Relaxed point defects in Ag2ZnSnTe3S (Cm)

Each is one defect in a periodic cell, named by the atoms that it adds and removes. Nearby atoms may have rearranged, and its site needn't be the most stable one. Unless it was free, the lattice is the bulk crystal's, which may come from another functional.

One interstitial Mg atom (Ag12MgS6Sn6Te18Zn6), loosely relaxed in r2SCAN+rVV10:
49
Lattice="4.1788 8.6556 -6.3811 4.2392 8.6556 6.3756 8.418 -8.6556 -0.0055" pbc="T T T"
S 8.365 4.418 -4.756
S 4.347 8.65 -4.716
Zn 10.361 4.297 -3.507
Sn 10.733 -0.024 -3.304
Sn 6.365 4.381 -3.279
Zn 6.176 8.663 -3.266
Te 2.135 2.052 -2.023
Te 10.49 2.289 -1.801
Te 10.598 6.342 -1.843
Te 10.561 10.985 -1.796
Te 10.502 -2.292 -1.73
Te 6.255 -2.107 -1.694
Te 6.253 2.096 -1.715
Te 14.649 6.612 -1.739
Te 6.265 6.608 -1.597
Te 6.302 10.722 -1.586
Ag 8.534 6.662 -0.052
Ag 8.546 -6.78 -0.047
Ag 4.034 -2.348 -0.036
Ag 8.393 -1.991 0.041
Ag 8.406 1.977 -0.001
Ag 4.057 2.358 -0.028
Ag 8.52 15.401 -0.034
Ag 12.534 2.374 0.076
Ag 12.592 6.271 0.104
Ag 8.53 10.689 0.053
Ag 12.563 11.076 0.14
Ag 4.131 6.266 0.169
S 9.262 8.648 1.305
Te 8.427 -4.4 1.382
Te 4.007 0.006 1.429
Te 12.063 0.015 1.436
Te 8.363 4.335 1.418
Te 12.773 8.662 1.445
Te 8.349 13.059 1.442
S 8.138 0.007 1.535
S 4.215 4.253 1.629
S 12.645 4.322 1.637
Sn 6.849 8.667 2.078
Zn 9.947 0.003 2.901
Sn 10.62 4.316 3.043
Zn 14.556 4.304 3.012
Zn 6.144 4.388 2.966
Sn 6.223 0.019 3.075
Sn 2.226 4.271 3.091
Zn 10.686 8.64 3.077
Mg 4.308 8.655 4.164
Te 6.352 6.612 4.354
Te 10.462 2.03 4.686

One interstitial Mg atom (Ag12MgS6Sn6Te18Zn6, charge +1, atomic moments summing to 0.7 μB), loosely relaxed in r2SCAN+rVV10:
49
Lattice="4.1788 8.6556 -6.3811 4.2392 8.6556 6.3756 8.418 -8.6556 -0.0055" pbc="T T T"
S 12.596 0.01 -4.78
S 8.481 4.377 -4.714
Zn 10.437 4.358 -3.39
Zn 6.088 8.675 -3.418
Sn 10.627 0.01 -3.313
Sn 6.406 4.317 -3.331
Te 10.523 -2.29 -1.784
Te 2.025 2.276 -1.826
Te 10.477 2.293 -1.753
Te 10.539 6.505 -1.792
Te 6.319 6.604 -1.782
Te 14.809 6.645 -1.753
Te 10.581 10.796 -1.814
Te 6.303 -2.058 -1.701
Te 6.32 2.065 -1.7
Te 6.329 10.729 -1.743
Mg 12.618 8.668 -1.478
Ag 4.147 2.527 -0.088
Ag 4.152 -2.478 -0.045
Ag 8.481 -1.817 0
Ag 12.62 2.436 -0.04
Ag 4.242 6.119 -0.025
Ag 8.437 6.744 -0.016
Ag 8.502 10.521 -0.043
Ag 8.488 -6.681 0.098
Ag 8.445 1.857 0.082
Ag 12.692 6.251 0.072
Ag 12.736 11.092 0.106
Ag 8.479 15.325 0.12
Te 3.746 0.031 1.105
Te 4.271 8.621 1.248
Te 8.343 4.329 1.342
Te 8.356 -4.25 1.367
Te 8.397 12.904 1.384
Te 12.497 8.668 1.493
S 12.639 4.308 1.612
S 8.46 8.644 1.61
S 8.581 -0.008 1.719
S 4.258 4.293 1.664
Sn 6.149 -0.014 2.645
Zn 10.646 0.01 2.825
Zn 14.614 4.326 2.898
Sn 2.182 4.312 3.018
Zn 6.226 4.277 2.955
Sn 10.571 4.374 3.003
Sn 6.422 8.624 3.019
Zn 10.255 8.658 3.056
Te 10.632 2.044 4.613
Te 6.272 6.335 4.583

One interstitial Mg atom (Ag24MgS12Sn12Te36Zn12, charge +2), loosely relaxed in r2SCAN+rVV10:
97
Lattice="-0.0302 12.9833 -6.3784 -8.3577 0 12.7622 8.4784 0 12.7513" pbc="T T T"
S 0.001 12.972 -4.855
Te -2.072 10.697 -1.822
Te 2.057 10.917 -1.813
Ag -0.005 6.815 -0.061
Ag 0.007 10.559 0.003
Ag -0.069 2.055 0.076
Te -0.048 4.43 1.366
S -3.92 12.98 1.429
S 4.165 12.972 1.524
S 0.032 8.66 1.616
Zn -2.248 4.347 2.921
Zn 1.968 8.636 2.946
Sn 2.226 4.317 3.011
Sn -2.005 8.649 3.028
Sn 2.179 12.977 3.035
Zn 5.917 12.979 2.954
Te -2.029 2.274 4.544
Te 2.094 2.036 4.567
Te -2.102 6.378 4.608
Te 2.091 6.573 4.602
Te 2.092 10.7 4.607
Te -6.326 10.809 4.58
Te -2.126 10.922 4.611
Te 6.212 10.896 4.615
Ag 4.207 1.949 6.337
Ag -4.134 1.971 6.268
Ag 0.046 2.427 6.374
Ag 0.014 6.256 6.385
Ag -4.179 6.696 6.399
Ag 4.192 6.721 6.381
Ag -4.204 10.573 6.397
Ag 0.003 11.062 6.379
Ag 4.127 10.567 6.458
Te 0.021 0.002 7.712
Te -0.031 8.659 7.748
Te -4.22 12.976 7.75
Te -4.241 4.294 7.766
Te 4.181 4.317 7.756
Te 4.149 12.979 7.764
S 0.059 4.33 7.978
S -4.132 8.639 7.97
S 4.249 8.625 8
Sn -5.854 -0.001 9.216
Zn -2.067 0.001 9.329
Zn -6.411 4.338 9.316
Zn 1.989 4.343 9.313
Zn 6.195 8.626 9.307
Zn -2.197 8.653 9.314
Zn -6.399 12.973 9.273
Sn -1.971 4.336 9.401
Sn 6.453 4.348 9.362
Sn -6.155 8.639 9.391
Sn 2.206 8.653 9.411
Sn -1.966 12.973 9.403
Sn 6.431 12.977 9.361
Te -2.09 2.063 10.988
Te 6.24 2.066 11.009
Te -6.287 2.172 10.954
Te 2.118 2.277 10.977
Te -6.269 6.375 10.986
Te 2.122 6.384 10.99
Te -2.083 6.598 10.983
Te 6.314 6.582 10.996
Te -2.062 10.711 10.986
Te 2.115 10.933 10.993
Ag -4.177 11.019 12.71
Ag 4.299 10.998 12.653
Ag 0.034 1.934 12.762
Ag -4.168 2.395 12.774
Ag 4.142 2.405 12.837
Ag -4.156 6.247 12.768
Ag 4.221 6.28 12.776
Ag 0.036 6.739 12.754
Ag 0.031 10.636 12.785
Te -0.006 4.339 14.134
Te -4.213 8.656 14.139
Te 4.201 8.68 14.147
S 0.1 8.675 14.348
S 0.085 0.004 14.352
S -4.103 4.321 14.358
S 4.283 4.352 14.368
Zn 1.999 0.003 15.705
Zn -2.17 4.305 15.699
Sn -1.934 8.605 15.739
Zn 2.02 8.644 15.693
Sn 2.243 4.343 15.781
Mg -0.008 12.968 17.32
Te 2.16 2.062 17.364
Te -2.039 2.252 17.37
Te -2.072 6.377 17.372
Te 2.181 6.613 17.369
Ag 0.072 2.345 19.141
Ag 0.083 6.139 19.078
Ag -0.003 10.901 19.229
Te 0.034 8.522 20.519
Te 0.089 0.002 20.66
S 0.134 4.274 20.742

One interstitial Mg atom (Ag12MgS6Sn6Te18Zn6, charge +2), loosely relaxed in HSE06:
49
Lattice="4.1788 8.6556 -6.3811 4.2392 8.6556 6.3756 8.418 -8.6556 -0.0055" pbc="T T T"
S 4.189 8.655 -4.813
S 8.376 4.369 -4.727
Zn 6.152 8.648 -3.45
Zn 10.348 4.315 -3.427
Sn 10.604 -0.007 -3.336
Sn 6.364 4.343 -3.311
Te 10.537 -2.248 -1.761
Te 6.214 -2.093 -1.776
Te 2.062 2.145 -1.806
Te 6.254 2.083 -1.765
Te 10.516 2.245 -1.784
Te 10.547 6.405 -1.802
Te 6.245 6.605 -1.769
Te 14.625 6.571 -1.77
Te 6.251 10.719 -1.774
Te 10.575 10.933 -1.811
Ag 8.383 -1.895 -0.107
Ag 8.422 6.69 -0.09
Ag 8.448 10.591 -0.14
Ag 4.133 -2.384 0.032
Ag 8.403 1.982 -0.026
Ag 12.593 2.333 0.042
Ag 4.166 2.395 0.014
Ag 8.349 -6.6 0.099
Ag 12.55 6.239 0.098
Ag 4.202 6.32 0.082
Ag 12.545 11.06 0.137
Ag 8.313 15.239 0.124
Te 8.387 -4.233 1.404
Te 4.136 0.015 1.394
Te 8.363 4.354 1.394
Te 12.637 8.64 1.4
Te 8.35 12.877 1.441
S 8.328 0.012 1.538
S 8.653 8.66 1.464
S 4.224 4.336 1.611
S 12.636 4.283 1.635
Te 4.226 8.664 1.57
Zn 6.169 4.33 2.932
Sn 6.711 8.66 2.862
Sn 6.351 0.006 3.03
Zn 10.107 -0.004 2.954
Sn 2.221 4.278 3.006
Sn 10.607 4.346 2.997
Zn 14.571 4.345 2.974
Zn 10.496 8.658 2.966
Mg 12.552 -0.01 4.58
Te 10.437 2.064 4.635
Te 6.283 6.516 4.567

One interstitial Mg atom (Ag12MgS6Sn6Te18Zn6, charge +1, atomic moments summing to 0.7 μB), relaxed in HSE06:
49
Lattice="4.1788 8.6556 -6.3811 4.2392 8.6556 6.3756 8.418 -8.6556 -0.0055" pbc="T T T"
S 12.52 0.01 -4.742
S 8.433 4.325 -4.729
Zn 10.408 4.347 -3.392
Sn 10.54 0.017 -3.332
Sn 6.415 4.286 -3.305
Zn 6.002 8.655 -3.339
Te 10.48 6.567 -1.893
Te 10.512 10.754 -1.897
Te 10.482 -2.248 -1.797
Te 2.027 2.277 -1.834
Te 10.451 2.26 -1.761
Te 6.324 6.55 -1.759
Mg 12.614 8.661 -1.845
Te 6.354 -2.079 -1.677
Te 6.369 2.058 -1.668
Te 14.832 6.601 -1.748
Te 6.315 10.754 -1.722
Ag 4.168 2.464 -0.084
Ag 4.193 -2.447 -0.014
Ag 12.585 2.438 -0.024
Ag 4.201 6.143 -0.04
Ag 12.614 6.276 0
Ag 8.466 6.75 0.002
Ag 8.503 10.553 -0.01
Ag 12.661 11.083 0.012
Ag 8.481 -6.674 0.111
Ag 8.523 -1.803 0.119
Ag 8.502 15.328 0.131
Ag 8.487 1.844 0.187
Te 3.612 0.017 1.126
Te 4.417 8.625 1.241
Te 8.385 -4.265 1.414
Te 8.384 4.349 1.383
Te 12.509 8.676 1.421
Te 8.424 12.917 1.43
S 4.218 4.295 1.648
S 12.59 4.354 1.601
S 8.507 8.651 1.656
S 8.67 -0.006 1.873
Sn 6.036 0.006 2.535
Zn 10.826 -0.025 2.823
Zn 6.21 4.294 2.944
Zn 14.588 4.342 2.895
Sn 2.194 4.304 3.035
Sn 10.583 4.375 3.037
Sn 6.496 8.633 3.053
Zn 10.355 8.65 3.062
Te 10.651 2.061 4.603
Te 6.297 6.355 4.582

One interstitial Mg atom (Ag12MgS6Sn6Te18Zn6), loosely relaxed in HSE06:
49
Lattice="4.1788 8.6556 -6.3811 4.2392 8.6556 6.3756 8.418 -8.6556 -0.0055" pbc="T T T"
S 8.333 4.418 -4.743
S 4.326 8.65 -4.708
Zn 10.349 4.297 -3.503
Sn 10.738 -0.022 -3.296
Sn 6.359 4.379 -3.265
Zn 6.168 8.664 -3.256
Te 2.14 2.025 -2.045
Te 10.609 6.359 -1.856
Te 10.506 2.273 -1.808
Te 10.577 10.97 -1.809
Te 10.518 -2.275 -1.742
Te 6.267 -2.128 -1.705
Te 6.259 2.117 -1.723
Te 14.661 6.612 -1.748
Te 6.273 6.595 -1.596
Te 6.306 10.744 -1.593
Ag 8.554 6.65 -0.053
Ag 8.561 -6.764 -0.047
Ag 4.029 -2.343 -0.046
Ag 8.405 -2 0.036
Ag 8.415 1.989 -0.004
Ag 4.05 2.352 -0.034
Ag 8.548 10.699 0.045
Ag 8.533 15.386 -0.035
Ag 12.538 2.357 0.082
Ag 12.597 6.276 0.104
Ag 12.572 11.07 0.137
Ag 4.136 6.277 0.175
S 9.236 8.649 1.327
Te 8.439 -4.398 1.402
Te 4.001 0.005 1.438
Te 12.054 0.01 1.439
Te 8.384 4.333 1.438
Te 12.783 8.661 1.443
S 8.098 0.007 1.533
Te 8.361 13.054 1.459
S 4.188 4.253 1.649
S 12.611 4.32 1.654
Sn 6.833 8.663 2.063
Zn 9.928 -0.001 2.883
Zn 14.545 4.298 3.019
Zn 6.144 4.394 2.97
Sn 6.21 0.018 3.072
Sn 2.222 4.29 3.106
Sn 10.616 4.305 3.066
Zn 10.698 8.644 3.079
Mg 4.306 8.657 4.133
Te 6.353 6.639 4.332
Te 10.473 2.026 4.671
